Relaxed structures from a DFT study of interstitial C in Ga2O3 (C2/m)

They can include metastable forms, forms that only their symmetry keeps from distorting, and reference structures, such as a clean host or a free molecule. Many lattices were held, and may come from another functional. Learned potentials proposed many of the starting structures, and made any amorphous part.

A supercell with the defect (1 C, 32 Ga and 48 O atoms, charge +4), relaxed in r2SCAN:
81
Lattice="-7.5171 -1.5199 5.6388 -6.1283 7.5996 -0.0022 -4.7395 -7.5996 -5.6432" pbc="T T T"
O -8.837 -3.05 -5.295
Ga -6.983 -3.069 -4.585
Ga -6.94 -6.066 -4.538
O -5.011 -6.088 -4.283
O -11.158 -1.523 -4.248
Ga -4.003 -4.571 -3.976
Ga -10.137 -0.006 -3.969
Ga -10.127 -3.03 -3.942
O -7.331 -7.602 -3.426
O -7.326 -4.565 -3.412
O -7.348 -1.525 -3.447
O -9.683 -6.082 -2.211
O -9.617 -3.05 -2.18
O -9.652 0 -2.195
O -9.72 3.068 -2.186
Ga -6.768 -4.59 -1.689
Ga -12.993 -3.044 -1.7
Ga -6.801 -1.498 -1.718
Ga -12.912 -0.042 -1.69
Ga -6.826 1.533 -1.746
O -5.79 3.024 -1.453
O -11.975 -4.545 -1.357
O -5.813 0.016 -1.425
O -5.842 -3.024 -1.348
O -11.943 -1.567 -1.333
O -11.947 1.484 -1.34
Ga -6.708 4.54 -1.328
Ga -10.028 -7.625 -1.112
Ga -10.066 -4.588 -1.091
Ga -10.043 -1.51 -1.089
Ga -10.05 1.521 -1.077
Ga -3.983 -3.145 -0.923
Ga -3.978 0.13 -0.917
O -14.283 -0.062 -0.423
O -8.148 1.595 -0.418
O -8.102 -4.616 -0.316
O -14.257 -3.046 -0.325
O -8.112 -1.461 -0.321
O -2.072 -0.023 -0.302
O -8.212 4.592 -0.302
O -4.136 -1.511 0.245
O -10.145 -3.042 0.321
O -16.361 -1.506 0.313
O -10.165 -6.02 0.372
O -10.167 -0.041 0.4
O -4.114 1.547 0.399
O -10.242 3.008 0.39
Ga -8.155 -3.039 0.723
Ga -8.275 0.184 0.871
Ga -14.398 1.349 0.853
Ga -14.515 -1.54 1.035
Ga -8.353 3.076 1.103
Ga -8.341 6.097 1.093
Ga -11.758 -3.028 1.211
O -12.586 -4.592 1.411
O -12.596 -1.465 1.402
O -6.464 -0.015 1.387
O -12.595 1.522 1.43
O -6.439 3.08 1.36
O -6.455 -3.046 1.453
Ga -5.414 -1.515 1.645
Ga -11.523 0.017 1.7
Ga -5.473 1.542 1.679
Ga -11.559 3.021 1.714
O -14.878 0.023 2.149
O -8.689 1.513 2.19
O -8.777 4.588 2.205
O -9.019 -4.159 2.549
O -9.012 -1.944 2.529
C -9.644 -3.05 2.776
O -10.861 -3.039 3.193
O -11.054 6.061 3.4
O -11.044 -0.009 3.468
O -11.016 3.033 3.451
Ga -8.248 1.537 3.978
O -7.196 0.03 4.19
Ga -8.099 -1.499 4.288
O -13.279 4.559 4.312
Ga -11.394 1.532 4.61
Ga -11.367 4.557 4.591
O -9.541 1.494 5.315

A supercell with the defect (1 C, 32 Ga and 48 O atoms, charge +4), relaxed in HSE06:
81
Lattice="-7.5171 -1.5199 5.6388 -6.1283 7.5996 -0.0022 -4.7395 -7.5996 -5.6432" pbc="T T T"
O -8.831 -3.054 -5.285
Ga -6.976 -3.07 -4.588
Ga -6.932 -6.064 -4.535
O -5.001 -6.083 -4.282
O -11.15 -1.522 -4.248
Ga -4.004 -4.565 -3.976
Ga -10.14 -0.003 -3.972
Ga -10.131 -3.031 -3.946
O -7.303 -7.598 -3.422
O -7.295 -4.564 -3.413
O -7.317 -1.529 -3.447
O -9.716 -6.086 -2.212
O -9.644 -3.054 -2.183
O -9.676 -0.002 -2.198
O -9.745 3.071 -2.182
Ga -6.755 -4.588 -1.692
Ga -12.984 -3.043 -1.69
Ga -6.789 -1.496 -1.718
Ga -12.905 -0.038 -1.686
Ga -6.818 1.536 -1.748
O -11.982 -4.549 -1.36
O -5.814 0.018 -1.422
O -5.802 3.03 -1.442
O -5.841 -3.022 -1.346
O -11.947 -1.563 -1.335
O -11.949 1.486 -1.335
Ga -6.711 4.544 -1.316
Ga -10.034 -7.631 -1.119
Ga -10.075 -4.592 -1.094
Ga -10.05 -1.511 -1.097
Ga -10.052 1.52 -1.085
Ga -3.985 -3.152 -0.906
Ga -3.983 0.14 -0.902
O -14.288 -0.059 -0.437
O -8.152 1.591 -0.433
O -8.099 -4.616 -0.33
O -14.265 -3.045 -0.339
O -8.111 -1.464 -0.336
O -2.075 -0.022 -0.301
O -8.215 4.594 -0.297
O -10.141 -3.042 0.324
O -16.355 -1.504 0.322
O -4.141 -1.511 0.254
O -10.158 -6.014 0.384
O -10.163 -0.041 0.41
O -4.115 1.545 0.412
O -10.242 3.012 0.406
Ga -8.154 -3.041 0.693
Ga -14.395 1.337 0.842
Ga -8.277 0.196 0.86
Ga -14.51 -1.548 1.035
Ga -8.352 3.083 1.117
Ga -8.336 6.1 1.104
Ga -11.741 -3.03 1.23
O -12.575 -4.588 1.391
O -6.465 -3.049 1.441
O -12.584 -1.473 1.382
O -6.469 -0.014 1.38
O -12.593 1.517 1.422
O -6.436 3.08 1.356
Ga -5.433 -1.517 1.639
Ga -11.527 0.011 1.699
Ga -5.483 1.541 1.676
Ga -11.574 3.019 1.71
O -14.847 0.015 2.147
O -8.665 1.517 2.19
O -8.751 4.593 2.216
O -9.004 -1.95 2.545
O -9.013 -4.154 2.565
C -9.634 -3.049 2.779
O -10.853 -3.038 3.175
O -11.05 3.035 3.446
O -11.087 6.059 3.392
O -11.075 -0.007 3.47
Ga -8.242 1.531 3.979
O -7.207 0.022 4.204
Ga -8.101 -1.505 4.299
O -13.287 4.558 4.338
Ga -11.399 1.536 4.607
Ga -11.372 4.557 4.586
O -9.546 1.493 5.302

A supercell with the defect (1 C, 32 Ga and 48 O atoms, charge +4), relaxed in PBEsol:
81
Lattice="-7.5171 -1.5199 5.6388 -6.1283 7.5996 -0.0022 -4.7395 -7.5996 -5.6432" pbc="T T T"
O -8.836 -3.05 -5.298
Ga -6.983 -3.07 -4.581
Ga -6.936 -6.066 -4.535
O -5.006 -6.083 -4.284
O -11.156 -1.522 -4.246
Ga -3.998 -4.568 -3.975
Ga -10.14 -0.003 -3.969
Ga -10.129 -3.03 -3.945
O -7.334 -7.601 -3.423
O -7.332 -4.566 -3.411
O -7.356 -1.526 -3.445
O -9.679 -6.083 -2.213
O -9.612 -3.052 -2.184
O -9.646 0 -2.197
O -9.715 3.068 -2.185
Ga -6.763 -4.588 -1.691
Ga -12.991 -3.045 -1.702
Ga -6.797 -1.498 -1.719
Ga -12.91 -0.043 -1.689
Ga -6.824 1.536 -1.748
O -5.791 3.029 -1.461
O -11.978 -4.546 -1.352
O -5.817 0.018 -1.422
O -5.844 -3.024 -1.342
O -11.945 -1.568 -1.325
O -11.95 1.484 -1.338
Ga -6.708 4.543 -1.326
Ga -10.03 -7.624 -1.114
Ga -10.064 -4.588 -1.097
Ga -10.041 -1.511 -1.097
Ga -10.053 1.521 -1.081
Ga -3.981 -3.142 -0.927
Ga -3.979 0.128 -0.921
O -14.283 -0.063 -0.423
O -8.147 1.596 -0.42
O -8.1 -4.614 -0.316
O -14.253 -3.045 -0.322
O -8.111 -1.463 -0.321
O -2.071 -0.02 -0.297
O -8.21 4.593 -0.296
O -4.135 -1.511 0.248
O -10.145 -3.044 0.316
O -16.361 -1.506 0.312
O -10.163 -6.02 0.37
O -10.166 -0.042 0.398
O -4.114 1.546 0.399
O -10.241 3.009 0.389
Ga -8.149 -3.039 0.729
Ga -8.272 0.186 0.868
Ga -14.392 1.348 0.851
Ga -14.518 -1.541 1.042
Ga -8.352 3.077 1.107
Ga -8.34 6.098 1.098
Ga -11.769 -3.028 1.179
O -12.585 -4.59 1.42
O -12.595 -1.468 1.411
O -6.463 -0.016 1.389
O -12.588 1.519 1.429
O -6.437 3.079 1.358
O -6.452 -3.048 1.462
Ga -5.415 -1.516 1.646
Ga -11.519 0.012 1.701
Ga -5.474 1.54 1.678
Ga -11.557 3.019 1.714
O -14.884 0.025 2.149
O -8.694 1.513 2.189
O -8.783 4.588 2.208
O -9.029 -4.166 2.546
O -9.021 -1.94 2.525
C -9.655 -3.051 2.778
O -10.869 -3.039 3.216
O -11.006 3.033 3.45
O -11.046 6.063 3.399
O -11.038 -0.008 3.469
Ga -8.248 1.535 3.977
O -7.199 0.027 4.184
Ga -8.1 -1.501 4.29
O -13.279 4.559 4.308
Ga -11.395 1.532 4.606
Ga -11.365 4.557 4.586
O -9.54 1.494 5.316

A supercell with the defect (1 C, 32 Ga and 48 O atoms, charge +4), relaxed in RPBE:
81
Lattice="-7.5171 -1.5199 5.6388 -6.1283 7.5996 -0.0022 -4.7395 -7.5996 -5.6432" pbc="T T T"
O -8.831 -3.036 -5.31
Ga -6.935 -6.073 -4.517
Ga -6.985 -3.08 -4.531
O -5.005 -6.058 -4.269
O -11.167 -1.52 -4.212
Ga -10.122 -3.029 -3.957
Ga -10.146 0.012 -3.966
O -7.35 -7.623 -3.406
O -7.378 -4.58 -3.384
O -7.43 -1.52 -3.423
O -3.345 -1.508 -2.329
O -9.627 -6.083 -2.218
O -9.55 -3.056 -2.212
O -9.617 -0.004 -2.2
O -9.663 3.061 -2.196
Ga -13.074 -3.058 -1.808
Ga -6.759 -4.604 -1.674
Ga -6.776 -1.504 -1.723
Ga -12.909 -0.074 -1.671
Ga -6.818 1.544 -1.734
O -5.77 3.039 -1.467
O -5.813 0.026 -1.409
Ga -6.713 4.552 -1.404
O -11.984 -4.497 -1.305
O -5.839 -3.036 -1.33
O -11.955 -1.639 -1.265
O -11.944 1.458 -1.338
Ga -10.012 -7.614 -1.102
Ga -10.019 -4.579 -1.112
Ga -9.988 -1.525 -1.11
Ga -10.045 1.517 -1.083
Ga -3.963 -3.129 -0.968
Ga -3.96 0.118 -0.955
O -14.265 -0.064 -0.386
O -8.129 1.586 -0.396
O -8.081 -4.613 -0.287
O -14.18 -3.041 -0.285
O -8.083 -1.471 -0.302
O -2.043 -0.003 -0.295
O -8.181 4.584 -0.321
O -4.129 -1.507 0.241
O -10.173 -6.02 0.349
O -10.154 -3.045 0.282
O -16.365 -1.512 0.312
O -10.169 -0.056 0.388
O -4.111 1.545 0.387
O -10.245 2.995 0.359
Ga -11.951 -3.011 0.725
Ga -8.147 -3.039 0.781
Ga -8.275 0.159 0.901
Ga -14.391 1.368 0.881
Ga -14.532 -1.517 1.096
Ga -8.344 3.051 1.058
Ga -8.337 6.104 1.056
O -6.458 -0.035 1.426
O -6.441 3.072 1.397
O -12.588 -4.53 1.492
O -6.435 -3.057 1.507
O -12.611 -1.501 1.487
O -12.58 1.511 1.464
Ga -11.514 -6.039 1.661
Ga -5.378 -1.528 1.663
Ga -11.514 -0.023 1.703
Ga -5.46 1.528 1.678
Ga -11.522 3.008 1.722
O -8.86 4.579 2.131
O -14.943 0.057 2.18
O -8.718 1.514 2.205
O -9.075 -4.157 2.486
O -9.063 -1.923 2.482
C -9.72 -3.037 2.764
O -10.967 6.059 3.417
O -10.973 -0.002 3.461
O -10.921 3.047 3.456
Ga -8.244 1.55 3.99
Ga -8.108 -1.485 4.237
O -7.181 0.039 4.168
O -13.275 4.572 4.275
Ga -11.367 1.532 4.602
Ga -11.363 4.561 4.604
O -9.517 1.502 5.345
